Relaxed surfaces of SnV8 (R-3)

Miller indices refer to the conventional cell with roughly a = 7.4 Å, c = 7.9 Å. A slab's termination, or an adsorbate's site, needn't be the most stable one. Unless it was free, the lattice is the bulk crystal's, which may come from another functional.

A (10-11) slab (3 Sn and 24 V atoms), relaxed in PBEsol with the first 11 atoms held:
27
Lattice="5.0114 0 0 -0.4712 4.9892 0 0 0 28.8544" pbc="T T F"
V 2.159 0.7 11.65
Sn 4.069 4.471 12.242
V 1.439 3.254 12.834
V 3.581 2.034 13.392
V 0.943 1.036 13.967
V 2.633 4.826 14.547
V 0.023 3.599 14.899
V 2.184 2.4 15.48
V 4.557 1.402 16.055
V 1.688 0.182 16.612
Sn 3.598 3.954 17.204
Sn 4.939 0.014 7.239
V 1.943 3.965 8.044
V 4.079 2.55 8.49
V 1.382 1.545 8.992
V 3.579 0.34 9.594
V 0.499 4.111 9.926
V 2.655 2.915 10.51
V 0.002 1.908 11.062
V 0.965 2.733 17.801
V 3.16 1.541 18.402
V 0.484 0.51 18.935
V 2.214 4.285 19.519
V 4.614 3.068 19.894
V 1.866 1.9 20.432
V 4.225 0.721 20.883
V 0.901 4.528 21.307

A (10-11) slab (6 Sn and 48 V atoms), relaxed in PBEsol with the first 24 atoms held:
54
Lattice="5.0114 0 0 0.9424 9.9783 0 0 0 29.4466" pbc="T T F"
V 1.439 0.32 11.685
V 1.91 5.309 11.685
V 0.494 3.291 12.242
V 0.965 8.281 12.242
Sn 4.069 1.036 12.834
Sn 4.54 6.025 12.834
V 3.104 3.769 13.427
V 3.575 8.758 13.427
V 1.688 1.751 13.984
V 2.159 6.74 13.984
V 0.943 4.471 14.559
V 1.414 9.46 14.559
V 4.557 2.432 15.14
V 5.029 7.421 15.14
V 3.109 0.157 15.492
V 3.581 5.146 15.492
V 2.184 3.107 16.072
V 2.655 8.096 16.072
V 0.967 0.838 16.647
V 1.439 5.827 16.647
V 5.034 3.809 17.204
V 5.505 8.798 17.204
Sn 3.598 1.553 17.797
Sn 4.069 6.542 17.797
V 1.035 2.921 7.654
Sn 4.57 0.603 7.762
Sn 5.003 5.535 7.782
V 3.619 3.218 8.609
V 4.193 8.2 8.635
V 2.134 1.253 9.03
V 2.609 6.177 9.039
V 1.36 4.012 9.631
V 1.865 8.946 9.6
V 5.028 1.917 10.197
V 5.461 6.891 10.168
V 4.016 4.654 10.544
V 4.509 9.628 10.48
V 3.123 7.572 11.1
V 2.659 2.584 11.154
V 3.099 9.268 18.36
V 2.659 4.281 18.456
V 1.216 2.216 18.996
V 1.702 7.158 19.003
V 0.467 4.949 19.502
V 5.93 9.94 19.492
V 4.042 2.904 20.133
V 4.516 7.856 20.105
V 2.64 0.63 20.419
V 2.974 5.606 20.534
V 1.701 3.437 20.949
V 2.17 8.404 21.008
V 0.734 6.218 21.392
V 0.368 1.077 21.456
V 4.886 9.16 21.88

A (01-12) slab (4 Sn and 32 V atoms), relaxed in PBEsol:
36
Lattice="5.0114 0 0 0 7.4128 0 0 0 27.3588" pbc="T T F"
V 3.596 6.212 7.544
V 1.299 7.343 7.813
V 4.072 1.001 8.071
V 1.927 2.271 8.385
Sn 4.568 3.677 8.42
V 2.2 5.017 9.044
V 4.97 6.219 9.517
V 2.661 7.406 9.768
V 0.499 1.294 10.098
V 3.114 2.431 10.556
V 0.897 3.714 10.926
V 3.585 4.837 11.225
V 1.44 6.109 11.642
Sn 4.088 0.007 12.059
V 1.707 1.309 12.392
V 4.554 2.598 12.759
V 2.154 3.702 12.993
V 0.031 4.982 13.38
V 2.624 6.137 13.979
V 0.502 0.004 14.366
V 3.113 1.108 14.6
V 0.949 2.397 14.967
Sn 3.579 3.699 15.3
V 1.215 5.01 15.717
V 4.082 6.282 16.133
V 1.758 7.405 16.433
V 4.552 1.275 16.803
V 2.156 2.412 17.261
V 5.006 3.714 17.591
V 2.696 4.9 17.842
V 0.455 6.103 18.315
Sn 3.099 0.03 18.939
V 0.728 1.435 18.974
V 3.595 2.706 19.288
V 1.357 3.776 19.546
V 4.07 4.907 19.815

A (2-1-13) slab (5 Sn and 40 V atoms), relaxed in PBEsol:
45
Lattice="5.0114 0 0 -0.4712 11.61 0 0 0 23.2962" pbc="T T F"
Sn 3.606 6.457 7.11
V 1.566 10.264 7.435
V 0.066 0.065 7.465
V 0.485 2.513 7.539
V 1.198 7.886 7.509
V 3.978 9.222 7.533
V 2.697 1.222 7.601
V 3.247 3.687 7.56
V 1.036 5.063 7.558
V 1.743 3.15 9.43
V 4.575 4.509 9.39
V 2.187 5.742 9.529
V -0.034 7.099 9.51
V 2.633 8.294 9.462
V 0.435 9.65 9.515
V 1.258 0.671 9.565
V 4.092 1.994 9.562
Sn 3.106 10.955 9.605
V 1.223 7.668 11.509
V 4.098 9.023 11.505
Sn 3.127 3.843 11.648
V 0.746 5.196 11.583
V 3.59 6.535 11.553
V 2.663 1.151 11.743
V 0.496 2.49 11.713
V 0.019 0.018 11.787
V 1.684 10.273 11.792
V 2.162 5.692 13.735
V -0.016 7.015 13.731
Sn 2.676 8.341 13.691
V 1.276 0.587 13.786
V 4.066 1.944 13.767
V 0.336 9.646 13.781
V 3.149 11.002 13.834
V 1.678 3.177 13.906
V 4.51 4.536 13.866
V 0.205 2.623 15.738
V 3.006 3.999 15.736
V 3.556 6.464 15.695
V 0.757 5.173 15.757
V 1.176 7.621 15.831
V 1.804 10.074 15.763
V -0.428 11.41 15.787
V 4.216 9.032 15.861
Sn 2.647 1.229 16.186

A (10-10) slab (5 Sn and 40 V atoms), relaxed in PBEsol:
45
Lattice="7.4128 0 0 0 7.8213 0 0 0 23.322" pbc="T T F"
Sn 0.035 5.229 6.997
V 2.406 0.984 7.428
V 5.091 6.882 7.442
V 2.396 3.553 7.539
V 4.827 4.226 7.536
V 2.643 6.235 7.535
V 0.045 0.072 7.607
V 4.959 1.66 7.577
V 7.35 2.545 7.61
V 6.131 3.497 9.415
V 6.256 0.887 9.538
V 1.285 1.723 9.465
V 3.674 2.671 9.523
V 1.292 4.333 9.515
V 3.739 5.163 9.521
V 1.175 6.928 9.495
Sn 3.716 0.006 9.596
V 6.184 6.094 9.564
V 5.008 4.289 11.537
V 2.581 3.528 11.608
V 0.014 5.326 11.595
V 2.396 6.129 11.551
V 4.832 1.686 11.714
Sn 0 2.607 11.661
V 7.399 7.709 11.727
V 2.405 0.926 11.785
V 5.017 6.907 11.77
Sn 3.697 5.208 13.726
V 3.674 0.051 13.801
V 6.121 0.881 13.807
V 3.739 2.543 13.799
V 1.157 4.328 13.784
V 6.238 6.108 13.827
V 1.229 6.942 13.758
V 1.282 1.718 13.907
V 6.128 3.491 13.857
V 0.063 2.669 15.712
V 2.454 3.554 15.745
V 7.367 5.142 15.715
V 2.586 0.988 15.786
V 5.017 1.661 15.783
V 4.769 6.8 15.787
V 5.007 4.231 15.894
V 2.322 6.154 15.88
Sn 7.378 7.806 16.325

A (11-23) slab (5 Sn and 40 V atoms), relaxed in PBEsol with the first 18 atoms held:
45
Lattice="5.0114 0 0 0.4712 11.61 0 0 0 25.764" pbc="T T F"
V 2.159 3.727 10.779
V 1.91 8.55 11.444
V 3.104 0.803 11.545
V 5.029 4.837 11.532
V 2.655 5.846 12.087
Sn 4.54 9.688 12.178
V 0.943 1.921 12.268
V 3.581 2.93 12.823
V 0.494 6.964 12.81
V 2.159 10.827 12.911
V 1.439 4.04 13.576
V 4.557 0.326 13.665
V 3.104 7.902 13.677
V 2.184 1.335 14.219
Sn 4.069 5.178 14.31
V 0.943 9.021 14.401
V 5.034 2.454 14.943
V 3.581 10.03 14.955
V 4.134 9.72 7.562
Sn 5.121 6.993 7.786
V 1.819 10.788 8.142
V 4.062 0.145 8.673
V 2.739 8.176 8.659
V 1.149 4.556 8.832
V 1.906 1.342 9.386
V 0.458 9.253 9.428
V 3.641 5.35 9.521
Sn 4.509 2.609 9.867
V 3.129 10.345 10.004
V 1.405 6.471 10.13
V 4.057 7.44 10.686
V 0.961 11.484 10.697
V 1.682 6.299 15.078
V 1.405 11.106 15.675
V 2.638 3.426 15.78
V 4.506 7.406 15.792
V 2.132 8.368 16.402
V 0.43 4.563 16.484
Sn 3.572 0.619 16.61
V 4.888 9.444 16.888
V 1.183 1.98 17.103
V 2.966 5.602 17.117
V 0.677 6.653 17.619
V 3.951 3.106 17.721
V 1.696 3.984 18.285

A (12-32) slab (5 Sn and 40 V atoms), relaxed in PBEsol with the first 18 atoms held:
45
Lattice="6.7457 0 0 -0.7001 8.9204 0 0 0 24.6276" pbc="T T F"
V 4.804 0.104 10.365
V -0.128 7.641 10.599
V 2.677 6.237 10.841
V 5.342 5.124 11.162
V 1.401 3.72 11.404
V 3.914 2.337 11.638
V 0.002 0.945 11.898
Sn 1.973 8.601 12.032
V 4.644 7.336 12.166
V 0.731 5.944 12.427
V 3.244 4.561 12.661
V 6.05 3.157 12.902
V 1.969 2.044 13.224
V 4.774 0.64 13.465
V -0.159 8.177 13.699
V 2.674 6.786 13.96
Sn 5.346 5.521 14.094
V 1.271 4.256 14.228
V 2.037 0.704 7.516
Sn 2.616 5.771 7.661
V 3.899 8.379 7.713
V -0.044 6.992 7.945
V 5.217 4.738 8.21
V 1.613 3.159 8.352
V 3.857 1.684 8.647
V 0.039 0.328 8.793
V 1.966 8.099 9.129
V 4.661 6.753 9.331
V 0.527 5.4 9.527
V 3.391 4.017 9.77
Sn 6.064 2.759 9.907
V 1.972 1.496 10.124
V 4.1 2.873 14.538
V -0.066 1.523 14.759
V 2.675 0.165 15.014
V 4.652 7.878 15.287
V 0.652 6.538 15.441
V 3.199 5.143 15.79
V 6.135 3.752 15.973
V 4.648 1.189 16.135
Sn 1.988 2.495 16.383
V -0.057 8.739 16.413
V 2.694 7.317 16.584
V 5.382 5.99 16.827
V 1.118 5.025 17.085

A (22-43) slab (7 Sn and 56 V atoms), relaxed in PBEsol:
63
Lattice="6.7457 0 0 2.6728 12.1762 0 0 0 23.787" pbc="T T F"
Sn 5.304 10.871 7.117
V 4.279 8.256 7.441
V 2.85 5.01 7.451
V 6.256 6.637 7.517
V 7.922 9.765 7.481
V 3.914 1.373 7.569
V 5.314 4.073 7.602
V 2.654 12.065 7.606
V 1.194 2.715 7.652
Sn 1.955 7.388 8.649
V 6.016 1.949 8.835
V 7.446 4.76 8.812
V 1.946 0.73 8.927
V 3.251 3.311 8.905
V 4.579 6.149 8.872
V 6.075 8.735 8.879
V 3.214 10.107 8.876
V 7.35 11.516 8.899
V 4.06 1.376 10.304
V 5.335 10.727 10.296
V 9.294 12.143 10.343
V 1.236 2.784 10.38
V 6.632 6.719 10.439
V 3.978 8.138 10.443
V 8.005 9.5 10.379
Sn 5.355 4.054 10.466
V 2.651 5.344 10.453
V 1.983 7.326 11.779
V 5.914 8.728 11.782
V 3.402 10.131 11.776
V 7.32 11.573 11.783
Sn 1.973 0.66 11.893
V 6.044 1.923 12.004
V 3.216 3.365 12.011
V 7.45 4.768 12.005
V 4.635 6.17 12.008
V 2.64 5.358 13.344
V 6.732 6.777 13.348
V 3.967 8.152 13.334
Sn 8.009 9.442 13.321
V 4.07 1.353 13.444
V 5.359 3.996 13.408
V 5.383 10.712 13.407
V 1.284 2.769 13.491
V 9.304 12.12 13.483
V 2 0.59 14.86
V 6.014 1.98 14.888
V 3.405 3.389 14.911
V 7.289 4.761 14.908
V 2.039 7.347 14.915
V 3.367 10.185 14.882
V 5.918 8.736 14.975
V 7.348 11.547 14.951
Sn 4.663 6.108 15.138
V 5.424 10.781 16.135
V 3.964 1.431 16.181
V 8.049 9.423 16.185
V 2.704 12.123 16.218
V 5.441 3.731 16.306
V 2.339 5.24 16.346
V 7.108 6.859 16.27
V 3.768 8.486 16.336
Sn 1.314 2.625 16.67
